Relaxed surfaces of Se3Bi4As2 (P-3m1)

Miller indices refer to the conventional cell with roughly a = 4.1 Å, c = 17.3 Å. A slab's termination, or an adsorbate's site, needn't be the most stable one. Unless it was free, the lattice is the bulk crystal's, which may come from another functional.

A (0001) slab (2 As, 4 Bi and 3 Se atoms), relaxed in r2SCAN+rVV10 with the first 3 atoms held:
9
Lattice="4.1477 0 0 -2.0739 3.592 0 0 0 29.1101" pbc="T T F"
Bi 0 0 12.245
Se 0 2.395 14.927
Bi 2.074 1.197 16.494
Bi 0 0 7.225
As 0 2.395 8.682
As 2.074 1.197 10.799
Se 0 0 18.381
Bi 0 2.395 20.33
Se 2.074 1.197 21.86

A (01-11) slab (6 As, 12 Bi and 9 Se atoms), relaxed in r2SCAN+rVV10 with the first 11 atoms held:
27
Lattice="4.1477 0 0 -2.0739 17.7 0 0 0 24.7733" pbc="T T F"
Se 0 3.89 10.509
Se 0 14.539 10.747
Bi 2.074 6.759 11.137
Bi 2.074 16.316 11.602
As 0 8.419 12.016
Se 2.074 0.729 12.387
As 2.074 10.739 12.758
Bi 0 2.842 13.171
Bi 0 12.399 13.636
Se 2.074 4.619 14.026
Se 2.074 15.268 14.265
Se 2.074 13.674 7.323
Bi 0 5.388 8.117
Bi 0 15.294 8.058
As 2.074 7.232 8.447
Se 2.074 17.645 9.071
Bi 2.074 1.949 9.639
As 0 9.646 9.648
Bi 2.074 11.424 9.955
Bi 0 7.734 14.818
As 2.074 9.512 15.126
Bi 0 17.209 15.134
Se 0 1.513 15.702
As 0 11.926 16.327
Bi 2.074 3.864 16.716
Bi 2.074 13.77 16.656
Se 0 5.484 17.45

A (01-17) slab (12 As, 24 Bi and 18 Se atoms), relaxed in r2SCAN+rVV10 with the first 22 atoms held:
54
Lattice="4.1477 0 0 -2.0739 30.5389 0 0 0 27.6597" pbc="T T F"
Bi 0 0.888 11.665
Bi 0 15.325 11.817
Bi 0 24.086 11.765
Bi 2.074 7.985 11.917
As 2.074 22.279 12.277
Se 0 29.552 12.275
Se 0 5.915 12.811
Se 2.074 12.817 13.346
As 0 20.09 13.344
Bi 2.074 3.845 13.704
Bi 2.074 27.044 13.804
Bi 2.074 18.283 13.856
Bi 0 10.942 13.956
Se 0 1.97 14.314
As 0 25.237 14.316
Se 2.074 8.873 14.849
Se 0 15.775 15.384
As 2.074 23.047 15.383
Bi 0 6.803 15.742
Bi 0 30.001 15.842
Bi 0 21.24 15.895
Bi 2.074 13.9 15.995
Se 0 3.742 7.298
Bi 0 18.322 7.899
Bi 2.074 1.863 7.972
As 2.074 16.659 8.692
Se 2.074 30.402 8.868
Se 2.074 6.87 9.247
As 0 13.988 9.439
Bi 2.074 21.344 9.689
Bi 0 5.025 9.78
Bi 0 28.307 9.833
Bi 2.074 12.317 10.157
As 0 19.608 10.325
Se 2.074 2.847 10.671
Se 2.074 26.622 10.724
As 2.074 17.064 11.132
Se 0 9.86 11.316
Se 2.074 4.928 16.344
As 2.074 28.262 16.528
Se 2.074 18.704 16.936
Se 0 11.94 16.989
As 0 25.719 17.335
Bi 0 2.471 17.503
Bi 0 17.02 17.827
Bi 2.074 9.763 17.88
Bi 2.074 23.982 17.97
As 2.074 0.8 18.221
Se 0 7.918 18.413
Se 2.074 14.925 18.791
As 2.074 28.667 18.968
Bi 0 12.924 19.688
Bi 0 27.005 19.761
Se 2.074 11.046 20.362

A (01-15) slab (10 As, 20 Bi and 15 Se atoms), relaxed in r2SCAN+rVV10 with the first 15 atoms held:
45
Lattice="4.1477 0 0 -2.0739 24.9591 0 0 0 26.1149" pbc="T T F"
Bi 0 0.397 11.106
Bi 2.074 12.031 11.12
Se 0 23.407 11.402
Se 0 9.307 12.219
Bi 2.074 7.357 12.514
Bi 2.074 20.683 12.5
As 0 18.816 12.71
Se 0 5.17 13.057
As 2.074 16.482 13.405
Bi 2.074 2.982 13.6
Bi 0 14.615 13.615
Se 0 1.032 13.896
Se 2.074 11.892 14.713
Bi 0 9.942 15.009
Bi 0 23.268 14.994
Se 0 3.885 7.269
Bi 2.074 1.948 7.59
Bi 2.074 15.561 7.761
As 0 13.776 8.218
Se 2.074 24.77 8.202
As 2.074 11.03 8.577
Bi 0 22.574 8.783
Bi 0 9.269 9
Se 2.074 20.777 9.453
Se 2.074 6.642 9.723
Bi 0 4.709 9.975
Bi 0 18.117 10.008
Se 2.074 2.487 10.448
As 2.074 16.329 10.409
As 0 13.839 10.686
As 2.074 21.46 15.429
Se 2.074 7.852 15.667
As 0 18.97 15.706
Bi 0 5.63 16.14
Bi 2.074 17.181 16.107
Se 2.074 3.697 16.392
Se 0 14.521 16.662
Bi 0 1.07 17.115
Bi 2.074 12.724 17.331
As 0 24.268 17.538
Se 0 10.528 17.913
As 2.074 21.522 17.897
Bi 0 19.737 18.354
Bi 2.074 8.391 18.525
Se 0 6.454 18.846

A (10-12) slab (16 As, 32 Bi and 24 Se atoms), relaxed in r2SCAN+rVV10 with the first 26 atoms held:
72
Lattice="8.2955 0 0 0 18.7616 0 0 0 27.7331" pbc="T T F"
As 0 5.317 11.686
As 4.148 5.317 11.686
Se 2.074 9.59 12.161
Se 6.222 9.59 12.161
Se 0 13.26 12.386
Se 4.148 13.26 12.386
Se 2.074 16.93 12.611
Se 6.222 16.93 12.611
As 0 2.441 13.086
As 4.148 2.441 13.086
Bi 2.074 6.196 13.346
Bi 6.222 6.196 13.346
Bi 0 10.578 13.867
Bi 4.148 10.578 13.867
Bi 2.074 14.566 14.223
Bi 6.222 14.566 14.223
Bi 0 0.187 14.744
Bi 4.148 0.187 14.744
As 2.074 3.942 15.004
As 6.222 3.942 15.004
Se 0 8.214 15.479
Se 4.148 8.214 15.479
Se 2.074 11.884 15.704
Se 6.222 11.884 15.704
Se 0 15.554 15.929
Se 4.148 15.554 15.929
Bi 0 13.188 7.392
Bi 0 3.256 7.933
Bi 4.148 3.255 7.925
Bi 2.024 17.428 8.474
Bi 6.271 17.428 8.474
As 2.08 6.196 8.579
As 6.216 6.196 8.579
Se 0 10.907 8.823
Se 1.953 14.445 8.777
Se 6.343 14.445 8.777
Se 4.148 0.739 8.912
Se 4.148 10.907 8.897
Se 0 0.754 8.985
As 2.075 3.945 9.654
As 6.22 3.945 9.654
Bi 0 7.429 9.966
Bi 4.148 7.464 9.977
Bi 2.19 11.908 10.509
Bi 6.106 11.908 10.509
Bi 0 15.986 10.574
Bi 4.148 16.194 10.686
Bi 2.076 1.39 11.559
Bi 6.22 1.39 11.559
As 2.075 1.288 16.262
As 6.221 1.288 16.262
Bi 0 5.127 16.408
Bi 4.148 5.215 16.391
Bi 1.985 9.454 17.244
Bi 6.311 9.454 17.244
Bi 4.148 13.463 17.841
Bi 0 13.283 17.861
As 4.148 2.937 18.282
Bi 2.069 18.192 18.307
Bi 6.227 18.192 18.307
As 0 2.992 18.401
Se 2.036 6.467 18.9
Se 6.259 6.467 18.9
Se 0 10.505 18.945
Se 4.148 9.957 19.258
Se 2.073 14.414 19.288
Se 6.222 14.414 19.288
As 0 0.785 19.598
As 4.148 0.8 19.582
Bi 2.141 3.92 19.947
Bi 6.154 3.92 19.947
Bi 4.148 7.486 20.272

A (10-12) slab (24 As, 48 Bi and 36 Se atoms), relaxed in r2SCAN+rVV10 with the first 26 atoms held:
108
Lattice="8.2955 0 0 0 18.7616 0 0 0 34.3696" pbc="T T F"
As 2.074 3.942 15.004
As 6.222 3.942 15.004
Se 0 8.214 15.479
Se 4.148 8.214 15.479
Se 2.074 11.884 15.704
Se 6.222 11.884 15.704
Se 0 15.554 15.929
Se 4.148 15.554 15.929
As 2.074 1.065 16.404
As 6.222 1.065 16.404
Bi 0 4.82 16.664
Bi 4.148 4.82 16.664
Bi 2.074 9.203 17.185
Bi 6.222 9.203 17.185
Bi 0 13.19 17.541
Bi 4.148 13.19 17.541
Bi 2.074 17.573 18.062
Bi 6.222 17.573 18.062
As 0 2.566 18.322
As 4.148 2.566 18.322
Se 2.074 6.839 18.797
Se 6.222 6.839 18.797
Se 0 10.509 19.022
Se 4.148 10.509 19.022
Se 2.074 14.179 19.247
Se 6.222 14.179 19.247
Bi 0 13.009 7.261
Bi 0 3.187 8.032
Bi 4.148 3.207 8.009
Bi 2.035 17.364 8.293
Bi 6.261 17.364 8.293
Se 1.933 14.344 8.603
Se 6.362 14.344 8.603
As 2.074 6.118 8.747
As 6.222 6.118 8.747
Se 0 10.804 8.823
Se 0 0.635 8.945
Se 4.148 0.646 8.867
Se 4.148 10.832 8.897
As 2.08 3.841 9.761
As 6.216 3.841 9.761
Bi 0 7.305 10.158
Bi 4.148 7.324 10.154
Bi 2.188 11.897 10.438
Bi 6.107 11.897 10.438
Bi 0 15.948 10.358
Bi 4.148 16.129 10.453
Bi 2.083 1.374 11.548
Bi 6.212 1.374 11.548
As 0 5.19 11.931
As 4.148 5.195 11.927
Se 2.064 9.602 12.161
Se 6.231 9.602 12.161
Se 4.148 13.215 12.337
Se 0 13.26 12.417
Se 2.098 16.961 12.378
Se 6.197 16.961 12.378
As 0 2.367 13.093
As 4.148 2.38 13.103
Bi 2.074 6.224 13.47
Bi 6.221 6.224 13.47
Bi 0 10.702 13.817
Bi 4.148 10.651 13.824
Bi 2.055 14.682 14.087
Bi 6.24 14.682 14.087
Bi 0 0.117 14.785
Bi 4.148 0.114 14.789
As 0 18.542 19.662
As 4.148 18.548 19.651
Bi 2.074 3.62 19.851
Bi 6.222 3.62 19.851
Bi 0 7.788 20.568
Bi 4.148 7.828 20.551
Bi 2.099 11.822 20.958
Bi 6.196 11.822 20.958
Bi 4.148 16.332 21.343
Bi 0 16.336 21.356
As 2.061 1.422 21.593
As 6.234 1.422 21.593
Se 0 5.479 22.163
Se 4.148 5.474 22.17
Se 2.063 9.009 22.417
Se 6.232 9.009 22.417
Se 4.148 12.826 22.578
Se 0 12.748 22.673
As 2.079 17.447 22.842
As 6.217 17.447 22.842
Bi 4.148 2.482 23.067
Bi 0 2.556 23.054
Bi 2.153 6.624 24.008
Bi 6.142 6.624 24.008
Bi 4.148 10.433 24.556
Bi 0 10.596 24.563
Bi 2.084 15.52 24.837
Bi 6.212 15.52 24.837
As 0 0.242 24.88
As 4.148 0.29 24.995
Se 2.132 3.742 25.634
Se 6.163 3.742 25.634
Se 4.148 7.757 25.679
Se 0 7.143 25.998
Se 2.08 11.554 25.987
Se 6.215 11.554 25.987
As 0 16.839 26.141
As 4.148 16.822 26.169
Bi 2.006 1.149 26.58
Bi 6.289 1.149 26.58
Bi 0 4.654 27.036

A (01-12) slab (8 As, 16 Bi and 12 Se atoms), relaxed in r2SCAN+rVV10 with the first 12 atoms held:
36
Lattice="4.1477 0 0 0 18.7616 0 0 0 27.6538" pbc="T T F"
Bi 2.074 2.223 11.804
Se 0 4.129 12.31
Bi 2.074 7.064 12.389
As 0 8.86 12.941
As 2.074 11.277 13.235
Bi 0 13.073 13.787
Se 2.074 16.009 13.867
Bi 0 17.914 14.373
Se 2.074 1.375 14.748
Bi 0 3.598 15.122
Se 2.074 5.504 15.628
Bi 0 8.44 15.708
Se 2.074 12.945 7.398
Bi 0 14.685 7.816
Se 2.074 17.165 8.151
Bi 0 0.578 8.498
Se 2.074 2.519 8.949
Bi 0 5.318 9.434
As 2.074 7.144 9.655
As 0 9.648 10.476
Bi 2.074 11.492 10.464
Se 0 14.504 10.632
Bi 2.074 16.499 10.902
Se 0 18.738 11.321
As 2.074 10.247 16.092
As 0 12.941 16.717
Bi 2.074 14.807 17.001
Se 0 17.634 17.363
Bi 2.074 0.893 17.867
Se 0 2.995 18.006
Bi 2.074 5.341 18.412
Se 0 7.202 18.598
Bi 2.074 10.182 18.881
As 0 12.007 19.042
As 2.074 14.739 19.76
Bi 0 16.563 19.992

A (02-23) slab (14 As, 28 Bi and 21 Se atoms), relaxed in r2SCAN+rVV10 with the first 25 atoms held:
63
Lattice="4.1477 0 0 -2.0739 36.2998 0 0 0 27.8332" pbc="T T F"
Se 0 4.031 11.454
Bi 2.074 6.947 11.802
Se 0 18.683 11.915
Bi 2.074 30.419 12.028
Se 0 33.335 12.375
As 0 8.684 12.515
Bi 2.074 20.862 12.491
As 2.074 11.065 13.029
Bi 2.074 35.187 13.053
Se 0 22.714 13.169
Bi 2.074 25.63 13.517
Se 2.074 1.066 13.63
Bi 0 12.803 13.743
Se 2.074 15.719 14.09
Bi 0 3.246 14.206
As 0 27.367 14.231
As 2.074 29.748 14.744
Bi 0 17.57 14.769
Se 2.074 5.097 14.885
Bi 0 8.013 15.232
Se 2.074 19.749 15.345
Bi 0 31.486 15.458
Se 2.074 34.402 15.805
As 2.074 9.751 15.946
Bi 0 21.929 15.921
Se 2.074 13.31 7.36
Bi 0 14.998 7.941
Se 2.074 17.438 8.529
Bi 0 5.263 8.894
As 2.074 7.124 9.067
Bi 0 19.554 9.085
Se 2.074 32.123 9.08
Bi 0 33.822 9.621
Se 2.074 21.446 9.701
As 0 9.672 10.104
Bi 2.074 11.505 10.283
Se 2.074 36.257 10.401
Bi 0 24.226 10.452
Se 0 14.545 10.731
Bi 2.074 2.012 10.769
As 2.074 26.031 10.817
Bi 2.074 16.495 11.193
As 0 28.586 11.828
Bi 2.074 0.117 16.491
Se 2.074 23.848 16.527
As 0 12.285 16.665
Se 0 2.217 16.896
Bi 2.074 14.129 17.09
Bi 0 26.98 17.071
As 2.074 28.782 17.247
Bi 2.074 4.616 17.63
Se 0 16.933 17.685
Se 0 6.407 18.031
As 0 31.297 18.187
Bi 2.074 33.159 18.343
Bi 2.074 18.945 18.353
Bi 2.074 9.409 18.697
Se 0 20.977 18.679
As 0 11.22 18.967
Bi 2.074 23.413 19.291
As 2.074 13.86 19.835
Se 0 25.116 19.858
Bi 0 15.66 20.207

A (02-23) slab (20 As, 40 Bi and 30 Se atoms), relaxed in r2SCAN+rVV10 with the first 27 atoms held:
90
Lattice="4.1477 0 0 -2.0739 36.2998 0 0 0 32.9783" pbc="T T F"
Se 2.074 15.719 14.09
Bi 0 3.246 14.206
As 0 27.367 14.231
As 2.074 29.748 14.744
Bi 0 17.57 14.769
Se 2.074 5.097 14.885
Bi 0 8.013 15.232
Se 2.074 19.749 15.345
Bi 0 31.486 15.458
Se 2.074 34.402 15.805
As 2.074 9.751 15.946
Bi 0 21.929 15.921
As 0 12.131 16.459
Bi 0 36.253 16.484
Se 2.074 23.78 16.6
Bi 0 26.696 16.947
Se 0 2.133 17.06
Bi 2.074 13.869 17.173
Se 0 16.785 17.52
Bi 2.074 4.312 17.636
As 2.074 28.434 17.661
Bi 2.074 18.636 18.199
As 0 30.815 18.174
Se 0 6.163 18.315
Bi 2.074 9.08 18.662
Se 0 20.816 18.775
Bi 2.074 32.552 18.888
Se 2.074 13.128 7.365
Bi 0 14.837 7.871
Se 2.074 17.29 8.441
Bi 0 5.168 8.699
Bi 0 19.422 8.938
Se 2.074 32.032 8.984
As 2.074 6.954 9.13
Se 2.074 21.3 9.571
Bi 0 33.709 9.568
As 0 9.626 10.129
Se 2.074 36.181 10.168
Bi 0 24.192 10.332
Bi 2.074 11.449 10.467
Bi 2.074 1.939 10.562
Se 0 14.472 10.65
As 2.074 25.959 10.907
Bi 2.074 16.42 11.128
Se 0 3.909 11.255
Se 0 18.615 11.724
Bi 2.074 6.633 11.876
As 0 28.372 11.878
Bi 2.074 30.217 12.035
As 0 8.464 12.329
Se 0 33.307 12.333
Bi 2.074 20.793 12.368
Se 0 22.765 12.785
Bi 2.074 35.252 12.873
As 2.074 11.093 13.233
Se 2.074 1.101 13.502
Bi 2.074 25.549 13.628
Bi 0 12.865 13.747
As 0 10.848 19.169
Se 0 35.552 19.28
Bi 2.074 22.924 19.448
Bi 0 1.112 19.897
Se 0 24.89 19.96
As 2.074 13.458 20.095
Bi 2.074 27.72 20.387
Bi 0 15.287 20.565
Se 2.074 3.236 20.658
As 0 29.508 20.902
Bi 0 5.389 21.247
Se 2.074 18.024 21.194
Se 2.074 7.339 21.763
Bi 0 19.992 21.821
As 2.074 32.198 21.791
Bi 0 10.44 21.927
Se 2.074 22.11 22.23
As 2.074 12.258 22.277
Bi 0 34.029 22.256
Bi 0 24.461 22.735
Se 0 0.457 22.873
As 0 14.998 23.304
Se 2.074 26.204 23.323
Bi 2.074 2.434 23.575
Bi 0 29.186 23.64
Bi 2.074 16.794 23.742
Se 0 4.486 23.975
As 2.074 31.007 23.966
Bi 2.074 6.991 24.532
As 0 33.711 25.005
Se 0 8.685 25.055
Bi 2.074 35.502 25.421

A (11-21) slab (24 As, 48 Bi and 36 Se atoms), relaxed in r2SCAN+rVV10 with the first 38 atoms held:
108
Lattice="14.3682 0 0 3.592 17.4553 0 0 0 26.8151" pbc="T T F"
Se 3.592 16.963 11.348
Se 10.776 16.963 11.348
Bi 2.395 1.404 11.575
Bi 9.579 1.404 11.575
Se 4.789 2.959 11.761
Se 11.973 2.959 11.761
Bi 7.184 5.622 12.08
Bi 14.368 5.622 12.08
As 2.395 7.059 12.252
As 9.579 7.059 12.252
As 4.789 9.165 12.504
As 11.973 9.165 12.504
Bi 7.184 10.602 12.676
Bi 14.368 10.602 12.676
Se 9.579 13.264 12.994
Se 16.763 13.264 12.994
Bi 4.789 14.82 13.181
Bi 11.973 14.82 13.181
Se 7.184 16.716 13.408
Se 14.368 16.716 13.408
Bi 5.987 1.157 13.634
Bi 13.171 1.157 13.634
Se 1.197 2.713 13.821
Se 8.381 2.713 13.821
Bi 3.592 5.375 14.139
Bi 10.776 5.375 14.139
As 5.987 6.812 14.311
As 13.171 6.812 14.311
As 8.381 8.918 14.563
As 15.566 8.918 14.563
Bi 3.592 10.355 14.735
Bi 10.776 10.355 14.735
Se 5.987 13.018 15.054
Se 13.171 13.018 15.054
Bi 8.381 14.573 15.24
Bi 15.566 14.573 15.24
Se 3.592 16.47 15.467
Se 10.776 16.47 15.467
Se 0.093 0.095 7.3
Bi 2.481 1.921 7.593
Se 11.964 3.424 7.62
Bi 9.724 2.049 7.692
Se 4.843 3.513 7.706
Bi 14.597 10.929 8.395
As 1.899 7.773 8.525
As 12.043 9.805 8.47
As 4.788 9.923 8.493
As 9.044 8.019 8.592
Bi 7.118 11.418 8.699
Bi 14.17 6.123 8.835
Se 16.955 13.818 8.782
Bi 7.008 6.259 8.869
Se 9.796 13.754 9.02
Bi 4.655 15.592 8.97
Se 3.664 0.014 9.112
Se 14.308 17.423 9.136
Bi 13.169 1.584 9.331
Bi 5.935 1.824 9.432
Se 1.263 3.226 9.701
Se 8.475 3.329 9.803
Bi 12.07 15.026 9.769
Bi 3.519 6.09 9.933
Bi 10.645 6.196 9.893
As 12.694 8.045 10.032
As 5.422 8.109 10.004
Se 13.779 12.756 10.246
As 15.704 9.404 10.404
As 8.534 9.704 10.353
Bi 3.581 11.038 10.734
Bi 10.936 11.117 10.692
Se 6.163 13.255 10.699
Bi 15.66 14.81 10.895
Bi 8.387 14.921 11.064
Bi 9.573 1.056 15.751
Bi 2.3 1.167 15.92
Se 11.797 2.722 16.116
Bi 7.024 4.86 16.123
Bi 14.379 4.939 16.081
As 2.256 6.573 16.411
As 9.426 6.273 16.462
Se 4.181 3.221 16.569
As 5.266 7.932 16.783
As 12.538 7.868 16.811
Bi 7.316 9.781 16.922
Bi 14.441 9.887 16.882
Bi 5.89 0.951 17.046
Se 9.485 12.648 17.012
Se 16.697 12.751 17.114
Bi 12.025 14.153 17.383
Bi 4.791 14.393 17.484
Se 7.244 16.01 17.68
Se 14.296 15.963 17.704
Bi 13.305 0.385 17.845
Se 8.164 2.223 17.795
Bi 10.952 9.718 17.946
Se 1.005 2.159 18.033
Bi 3.79 9.854 17.98
Bi 10.843 4.559 18.116
As 8.917 7.958 18.223
As 13.173 6.054 18.322
As 5.918 6.172 18.345
As 1.693 8.204 18.29
Bi 3.363 5.048 18.42
Se 13.117 12.464 19.11
Bi 8.236 13.928 19.123
Se 5.996 12.553 19.195
Bi 15.479 14.056 19.222
Se 3.499 15.882 19.515

A (02-21) slab (12 As, 24 Bi and 18 Se atoms), relaxed in r2SCAN+rVV10 with the first 24 atoms held:
54
Lattice="4.1477 0 0 -2.0739 34.849 0 0 0 27.4395" pbc="T T F"
As 0 8.059 11.447
Bi 0 29.094 11.675
Bi 2.074 15.957 11.832
Bi 0 2.394 12.034
Bi 0 24.105 12.192
As 2.074 10.292 12.419
Se 2.074 31.885 12.589
Se 0 17.98 12.827
Se 2.074 4.075 13.064
As 2.074 25.668 13.234
Bi 0 11.855 13.461
Bi 0 33.566 13.619
Bi 2.074 20.003 13.821
Bi 0 6.866 13.978
As 0 27.901 14.206
Se 2.074 14.645 14.376
Se 0 0.74 14.613
Se 0 21.685 14.85
As 2.074 8.429 15.02
Bi 2.074 29.464 15.248
Bi 0 16.327 15.405
Bi 2.074 2.764 15.607
Bi 2.074 24.475 15.765
As 0 10.662 15.992
Se 2.074 13.715 7.393
Bi 0 15.235 8.312
Bi 2.074 23.258 8.88
As 0 9.329 9.217
Se 0 31.359 9.155
Se 2.074 17.551 9.375
As 0 24.988 9.604
Bi 2.074 11.101 9.751
Bi 2.074 32.94 10.016
Bi 0 19.478 10.189
Bi 2.074 6.321 10.772
Se 0 14.176 10.911
Se 2.074 21.454 10.98
As 2.074 27.344 11.087
Se 2.074 0.272 11.325
Se 2.074 18.449 16.114
As 0 26.226 16.352
Se 0 4.544 16.528
Se 0 32.115 16.459
Bi 2.074 12.399 16.667
Bi 2.074 34.092 17.251
Bi 0 20.63 17.424
Bi 2.074 7.619 17.689
As 2.074 28.582 17.835
Se 2.074 1.17 18.064
As 0 9.391 18.223
Se 2.074 22.211 18.284
Bi 0 30.311 18.559
Bi 0 3.485 19.128
Se 2.074 5.005 20.047

A (01-14) slab (8 As, 16 Bi and 12 Se atoms), relaxed in r2SCAN+rVV10 with the first 14 atoms held:
36
Lattice="4.1477 0 0 0 22.5129 0 0 0 24.7317" pbc="T T F"
Se 2.074 2.293 10.371
Bi 0 0.058 10.668
Se 2.074 20.601 10.746
As 2.074 15.894 11.537
Bi 0 17.772 11.535
Bi 2.074 11.618 11.971
As 0 13.497 11.969
Bi 2.074 6.82 12.839
Se 0 8.79 12.761
Se 0 4.585 13.136
Bi 2.074 2.35 13.433
Se 0 0.38 13.511
As 0 18.186 14.303
Bi 2.074 20.065 14.301
Se 0 3.984 7.264
Bi 2.074 2.012 7.432
Se 0 22.351 7.785
Bi 2.074 19.994 8.049
Se 0 18.157 8.405
Bi 2.074 15.225 8.839
As 2.074 10.963 9.301
As 0 13.483 9.333
Bi 0 9.184 9.624
Se 2.074 6.501 9.842
Bi 0 4.581 9.968
As 2.074 15.68 14.491
Bi 0 13.893 14.8
Se 2.074 11.176 15.379
Bi 0 9.373 15.589
Se 2.074 6.994 15.71
Bi 0 4.855 16.053
Se 2.074 2.867 16.223
Bi 0 0.052 16.606
As 0 18.054 16.848
As 2.074 20.759 16.942
Bi 2.074 16.274 17.215

A (01-13) slab (8 As, 16 Bi and 12 Se atoms), relaxed in r2SCAN+rVV10 with the first 18 atoms held:
36
Lattice="4.1477 0 0 -2.0739 20.4086 0 0 0 24.0137" pbc="T T F"
Bi 2.074 7.126 10.28
Se 2.074 16.192 10.284
As 2.074 11.421 10.43
Se 0 0 10.482
Bi 2.074 2.254 10.49
As 0 8.988 10.533
Bi 0 18.154 10.473
Se 0 4.217 10.68
Bi 0 13.282 10.683
Bi 0 9.023 13.331
Se 0 18.088 13.334
Se 2.074 1.897 13.532
Bi 0 4.151 13.54
As 0 13.318 13.481
Bi 2.074 20.051 13.524
As 2.074 10.884 13.584
Se 2.074 6.114 13.73
Bi 2.074 15.179 13.733
Bi 0 0.106 7.508
Bi 2.074 15.966 7.524
Bi 0 4.939 7.637
As 2.074 6.775 7.572
Se 0 14.096 7.627
Se 0 18.34 7.556
Se 2.074 2.103 7.662
Bi 2.074 11.175 7.699
As 0 9.37 8.005
As 0 12.935 16.009
Bi 2.074 11.131 16.315
Se 0 8.209 16.386
As 2.074 15.53 16.441
Bi 0 17.366 16.377
Se 2.074 20.202 16.352
Bi 2.074 1.791 16.506
Se 0 3.965 16.458
Bi 2.074 6.339 16.49
